Relaxed crystal structures

Ni3S4 (Fd-3m), relaxed in PBEsol:
{"group": "Fd-3m", "origin": 2, "cell": {"a": 9.307}, "sites": [["Ni", "8a", 0.125, 0.125, 0.125], ["Ni", "16d", 0.5, 0.5, 0.5], ["S", "32e", 0.2585, 0.2585, 0.2585]]}
